Relaxed structures: Pna21 CdP2(010) on P-3m1 ZrSe2(0001)

3 cells of CdP2(010) on 12 of ZrSe2(0001), with [101] along [11-20]; the film is strained by +2.0% and −4.6% in the plane and +1.5% along its normal. The learned potential PET-MAD placed the film on the substrate, for up to three pairs of terminations. DFT then relaxed up to 6 Å on each side of the interface, with the rest of the substrate held and the rest of the film rigid, and the same atoms of each slab alone.

The interface (42 Cd, 84 P, 96 Se and 48 Zr atoms), relaxed in r2SCAN+rVV10:
270
Lattice="-11.3877 0 0 3.7959 -13.1494 0 0 0 57.6" pbc="T T F"
Se -5.692 -12.054 6.798
Se -1.896 -12.054 6.798
Se 1.899 -12.054 6.798
Se -7.59 -8.767 6.798
Se -3.795 -8.767 6.798
Se 0.001 -8.767 6.798
Se -9.488 -5.479 6.798
Se -5.692 -5.479 6.798
Se -1.896 -5.479 6.798
Se -7.59 -2.192 6.798
Se -3.795 -2.192 6.798
Se 0.001 -2.192 6.798
Zr -5.699 -9.871 8.36
Zr -1.903 -9.871 8.36
Zr 1.893 -9.871 8.36
Zr -7.597 -6.583 8.36
Zr -3.801 -6.583 8.36
Zr -0.005 -6.583 8.36
Zr -9.495 -3.296 8.36
Zr -5.699 -3.296 8.36
Zr -1.903 -3.296 8.36
Zr -7.597 -0.009 8.36
Zr -3.801 -0.009 8.36
Zr -0.005 -0.009 8.36
Se -7.593 -10.957 9.918
Se -3.797 -10.957 9.918
Se -0.002 -10.957 9.918
Se -5.695 -7.669 9.918
Se -1.899 -7.669 9.918
Se 1.897 -7.669 9.918
Se -7.593 -4.382 9.918
Se -3.797 -4.382 9.918
Se -0.002 -4.382 9.918
Se -9.491 -1.095 9.918
Se -5.695 -1.095 9.918
Se -1.899 -1.095 9.918
Se -5.694 -12.054 12.936
Se -1.898 -12.054 12.936
Se 1.898 -12.054 12.936
Se -7.592 -8.766 12.936
Se -3.796 -8.766 12.936
Se 0 -8.766 12.936
Se -9.49 -5.479 12.936
Se -5.694 -5.479 12.936
Se -1.898 -5.479 12.936
Se -7.592 -2.192 12.936
Se -3.796 -2.192 12.936
Se 0 -2.192 12.936
Zr -5.694 -9.862 14.504
Zr -1.898 -9.862 14.504
Zr 1.898 -9.862 14.504
Zr -7.592 -6.575 14.504
Zr -3.796 -6.575 14.504
Zr 0 -6.575 14.504
Zr -9.49 -3.287 14.504
Zr -5.694 -3.287 14.504
Zr -1.898 -3.287 14.504
Zr -7.592 0 14.504
Zr -3.796 0 14.504
Zr 0 0 14.504
Se -7.592 -10.958 16.072
Se -3.796 -10.958 16.072
Se 0 -10.958 16.072
Se -5.694 -7.671 16.072
Se -1.898 -7.671 16.072
Se 1.898 -7.671 16.072
Se -7.592 -4.383 16.072
Se -3.796 -4.383 16.072
Se 0 -4.383 16.072
Se -9.49 -1.096 16.072
Se -5.694 -1.096 16.072
Se -1.898 -1.096 16.072
Se -5.694 -12.054 19.129
Se -1.898 -12.054 19.129
Se 1.898 -12.054 19.129
Se -7.592 -8.766 19.129
Se -3.796 -8.766 19.129
Se 0 -8.766 19.129
Se -9.49 -5.479 19.129
Se -5.694 -5.479 19.129
Se -1.898 -5.479 19.129
Se -7.592 -2.192 19.129
Se -3.796 -2.192 19.129
Se 0 -2.192 19.129
Zr -5.694 -9.862 20.696
Zr -1.898 -9.862 20.696
Zr 1.898 -9.862 20.696
Zr -7.592 -6.575 20.696
Zr -3.796 -6.575 20.696
Zr 0 -6.575 20.696
Zr -9.49 -3.287 20.696
Zr -5.694 -3.287 20.696
Zr -1.898 -3.287 20.696
Zr -7.592 0 20.696
Zr -3.796 0 20.696
Zr 0 0 20.696
Se -7.592 -10.958 22.264
Se -3.796 -10.958 22.264
Se 0 -10.958 22.264
Se -5.694 -7.671 22.264
Se -1.898 -7.671 22.264
Se 1.898 -7.671 22.264
Se -7.592 -4.383 22.264
Se -3.796 -4.383 22.264
Se 0 -4.383 22.264
Se -9.49 -1.096 22.264
Se -5.694 -1.096 22.264
Se -1.898 -1.096 22.264
Se -3.828 -2.176 25.209
Se 0.055 -2.22 25.227
Se -5.661 -12.056 25.274
Se -1.913 -12.048 25.294
Se 1.89 -12.023 25.278
Se -7.596 -8.767 25.337
Se -3.756 -8.814 25.301
Se 0.002 -8.786 25.346
Se -9.465 -5.506 25.326
Se -5.722 -5.5 25.27
Se -1.826 -5.537 25.256
Se -7.582 -2.195 25.265
Zr -3.8 -6.55 26.749
Zr -1.929 -3.277 26.701
Zr -5.692 -9.869 26.814
Zr -9.442 -3.281 26.843
Zr -5.683 -3.285 26.832
Zr -3.807 -0.007 26.826
Zr -0.009 -0.036 26.756
Zr -1.877 -9.909 26.901
Zr 1.891 -9.872 26.907
Zr -7.581 -6.569 26.919
Zr 0.049 -6.593 26.888
Zr -7.584 -0.039 26.854
Se -3.758 -4.367 28.317
Se -1.905 -1.127 28.322
Se -7.585 -11.016 28.419
Se -5.631 -7.669 28.437
Se -1.891 -7.67 28.45
Se -0.005 -4.348 28.414
Se -9.52 -1.091 28.43
Se -5.683 -1.11 28.425
Se -3.821 -10.991 28.492
Se 0.003 -10.996 28.467
Se 1.914 -7.674 28.49
Se -7.568 -4.359 28.451
Cd -5.751 -11.51 30.589
Cd -3.493 -7.192 30.588
Cd -0.701 -2.957 30.653
P -0.863 -0.592 31.441
P -6.212 -9.224 31.526
P -3.72 -4.893 31.55
P -10.277 -0.061 32.327
P -4.182 -8.852 32.369
P -1.675 -4.537 32.378
P -2.417 -1.099 32.881
P -7.584 -9.898 33.059
P -5.108 -5.479 33.103
Cd -2.385 -10.15 33.62
Cd 0.129 -5.782 33.645
Cd -8.596 -1.416 33.62
P -7.01 -11.833 33.936
P -1.989 -3.018 33.919
P -4.553 -7.42 33.981
P 0.053 -9.548 34.1
P -8.825 -5.163 34.102
P -6.193 -0.789 34.123
Cd 2.024 -12.659 34.768
Cd -6.853 -8.252 34.876
Cd -4.268 -3.826 34.869
P -2.974 -12.071 35.18
P -0.477 -7.694 35.198
P -9.33 -3.281 35.176
P 0.4 -10.951 35.732
P -8.497 -6.55 35.748
P -5.945 -2.177 35.776
Cd -5.378 -11.821 36.001
Cd -2.879 -7.426 35.992
Cd -0.364 -3.029 35.971
P -1.454 -11.697 36.686
P 1.049 -7.325 36.693
P -7.809 -2.939 36.686
P -0.89 -0.721 36.945
P -5.938 -9.517 36.957
P -3.407 -5.123 36.956
Cd 1.567 -9.641 37.656
Cd -7.29 -5.258 37.656
Cd -4.759 -0.875 37.656
P -4.059 -8.789 37.838
P -1.528 -4.406 37.838
P -10.385 -0.023 37.838
P -7.425 -9.856 38.498
P -4.894 -5.473 38.498
P -2.364 -1.089 38.498
Cd -2.374 -10.429 38.736
Cd 0.156 -6.046 38.736
Cd -8.701 -1.663 38.736
P -7.064 -11.806 39.431
P -4.533 -7.422 39.431
P -2.002 -3.039 39.431
P -0.103 -9.614 39.68
P -8.96 -5.231 39.68
P -6.43 -0.848 39.68
Cd 2.057 -12.62 40.377
Cd -6.8 -8.237 40.377
Cd -4.27 -3.854 40.377
P -2.994 -12.048 40.617
P -0.464 -7.665 40.617
P -9.321 -3.282 40.617
P 0.368 -10.985 41.271
P -8.489 -6.601 41.271
P -5.959 -2.218 41.271
Cd -5.392 -11.827 41.451
Cd -2.862 -7.444 41.451
Cd -0.331 -3.061 41.451
P -1.514 -11.73 42.153
P 1.017 -7.347 42.153
P -7.84 -2.964 42.153
P -5.943 -9.535 42.446
P -3.412 -5.152 42.446
P -0.882 -0.769 42.446
Cd 1.567 -9.641 43.14
Cd -7.29 -5.258 43.14
Cd -4.759 -0.875 43.14
P -4.059 -8.789 43.322
P -1.528 -4.406 43.322
P -10.385 -0.023 43.322
P -7.425 -9.856 43.981
P -4.894 -5.473 43.981
P -2.364 -1.089 43.981
Cd -2.374 -10.429 44.219
Cd 0.156 -6.046 44.219
Cd -8.701 -1.663 44.219
P -7.064 -11.806 44.915
P -4.533 -7.422 44.915
P -2.002 -3.039 44.915
P -0.123 -9.572 45.129
P -8.98 -5.189 45.129
P -6.449 -0.806 45.129
Cd 2.072 -12.609 45.839
Cd -6.785 -8.226 45.839
Cd -4.254 -3.842 45.839
P -3.006 -12.022 46.13
P -0.475 -7.639 46.13
P -9.332 -3.255 46.13
P 0.294 -11.025 46.672
P -8.563 -6.642 46.672
P -6.033 -2.259 46.672
Cd -5.413 -11.91 47.008
Cd -2.882 -7.527 47.008
Cd -0.352 -3.143 47.008
P -1.595 -11.548 47.726
P 0.935 -7.164 47.726
P -7.922 -2.781 47.726
P -5.848 -9.493 47.868
P -3.317 -5.11 47.868
P -0.787 -0.727 47.868
Cd 1.735 -9.549 48.136
Cd -7.122 -5.166 48.136
Cd -4.591 -0.783 48.136
P -3.958 -8.957 48.904
P -1.428 -4.574 48.904
P -10.285 -0.19 48.904
P -7.444 -9.91 49.308
P -4.913 -5.527 49.308
P -2.382 -1.144 49.308
P -6.734 -11.744 50.376
P -4.203 -7.361 50.376
P -1.673 -2.978 50.376
Cd 2.352 -12.537 50.823
Cd -6.505 -8.154 50.823
Cd -3.975 -3.771 50.823

The strained slab of Pna21 CdP2(010) alone (42 Cd and 84 P atoms), relaxed in r2SCAN+rVV10:
126
Lattice="-11.3877 0 0 3.7959 -13.1494 0 0 0 33.6" pbc="T T F"
Cd -5.742 -11.563 6.906
Cd -3.211 -7.18 6.906
Cd -0.68 -2.797 6.906
P -6.094 -9.179 7.346
P -3.564 -4.796 7.346
P -1.033 -0.413 7.346
P -4.126 -8.926 8.387
P -1.595 -4.543 8.387
P -10.452 -0.16 8.386
P -7.582 -9.829 8.818
P -5.052 -5.445 8.818
P -2.522 -1.062 8.818
Cd -2.313 -10.203 9.643
Cd 0.218 -5.819 9.643
Cd -8.639 -1.436 9.643
P -7.034 -11.748 9.87
P -4.503 -7.364 9.87
P -1.973 -2.981 9.87
P 0.096 -9.558 10.06
P -8.761 -5.175 10.06
P -6.23 -0.791 10.06
Cd 2.034 -12.645 10.723
Cd -6.824 -8.262 10.723
Cd -4.293 -3.879 10.723
P -2.993 -12.094 11.158
P -0.462 -7.711 11.158
P -9.319 -3.328 11.158
P 0.405 -10.968 11.694
P -8.452 -6.585 11.694
P -5.922 -2.202 11.694
Cd -5.41 -11.791 11.94
Cd -2.88 -7.408 11.94
Cd -0.349 -3.025 11.94
P -1.454 -11.712 12.636
P 1.077 -7.329 12.636
P -7.78 -2.945 12.636
P -5.94 -9.485 12.876
P -3.409 -5.102 12.876
P -0.879 -0.719 12.876
Cd 1.579 -9.645 13.589
Cd -7.278 -5.261 13.589
Cd -4.748 -0.878 13.589
P -4.047 -8.792 13.771
P -1.516 -4.409 13.771
P -10.374 -0.026 13.771
P -7.413 -9.859 14.431
P -4.883 -5.476 14.431
P -2.352 -1.093 14.431
Cd -2.362 -10.432 14.669
Cd 0.168 -6.049 14.669
Cd -8.689 -1.666 14.669
P -7.052 -11.809 15.365
P -4.521 -7.426 15.365
P -1.991 -3.042 15.365
P -0.091 -9.617 15.613
P -8.948 -5.234 15.613
P -6.418 -0.851 15.613
Cd 2.069 -12.623 16.31
Cd -6.788 -8.24 16.31
Cd -4.258 -3.857 16.31
P -2.983 -12.051 16.55
P -0.452 -7.668 16.55
P -9.309 -3.285 16.55
P 0.38 -10.988 17.205
P -8.477 -6.605 17.205
P -5.947 -2.221 17.205
Cd -5.381 -11.83 17.384
Cd -2.85 -7.447 17.384
Cd -0.319 -3.064 17.384
P -1.502 -11.733 18.087
P 1.029 -7.35 18.087
P -7.828 -2.967 18.087
P -5.931 -9.538 18.379
P -3.4 -5.155 18.379
P -0.87 -0.772 18.379
Cd 1.579 -9.645 19.073
Cd -7.278 -5.261 19.073
Cd -4.748 -0.878 19.073
P -4.047 -8.792 19.255
P -1.516 -4.409 19.255
P -10.374 -0.026 19.255
P -7.413 -9.859 19.914
P -4.883 -5.476 19.914
P -2.352 -1.093 19.914
Cd -2.362 -10.432 20.152
Cd 0.168 -6.049 20.152
Cd -8.689 -1.666 20.152
P -7.052 -11.809 20.848
P -4.521 -7.426 20.848
P -1.991 -3.042 20.848
P -0.111 -9.576 21.063
P -8.968 -5.193 21.063
P -6.437 -0.809 21.063
Cd 2.084 -12.612 21.773
Cd -6.773 -8.229 21.773
Cd -4.243 -3.846 21.773
P -2.994 -12.025 22.063
P -0.464 -7.642 22.063
P -9.321 -3.259 22.063
P 0.306 -11.029 22.606
P -8.551 -6.646 22.606
P -6.021 -2.262 22.606
Cd -5.401 -11.913 22.941
Cd -2.87 -7.53 22.941
Cd -0.34 -3.147 22.941
P -1.583 -11.551 23.66
P 0.947 -7.168 23.66
P -7.91 -2.784 23.66
P -5.836 -9.496 23.802
P -3.306 -5.113 23.802
P -0.775 -0.73 23.802
Cd 1.747 -9.552 24.069
Cd -7.11 -5.169 24.069
Cd -4.58 -0.786 24.069
P -3.946 -8.96 24.837
P -1.416 -4.577 24.837
P -10.273 -0.194 24.837
P -7.432 -9.913 25.241
P -4.901 -5.53 25.241
P -2.371 -1.147 25.241
P -6.722 -11.747 26.309
P -4.192 -7.364 26.309
P -1.661 -2.981 26.309
Cd 2.364 -12.54 26.756
Cd -6.494 -8.157 26.756
Cd -3.963 -3.774 26.756
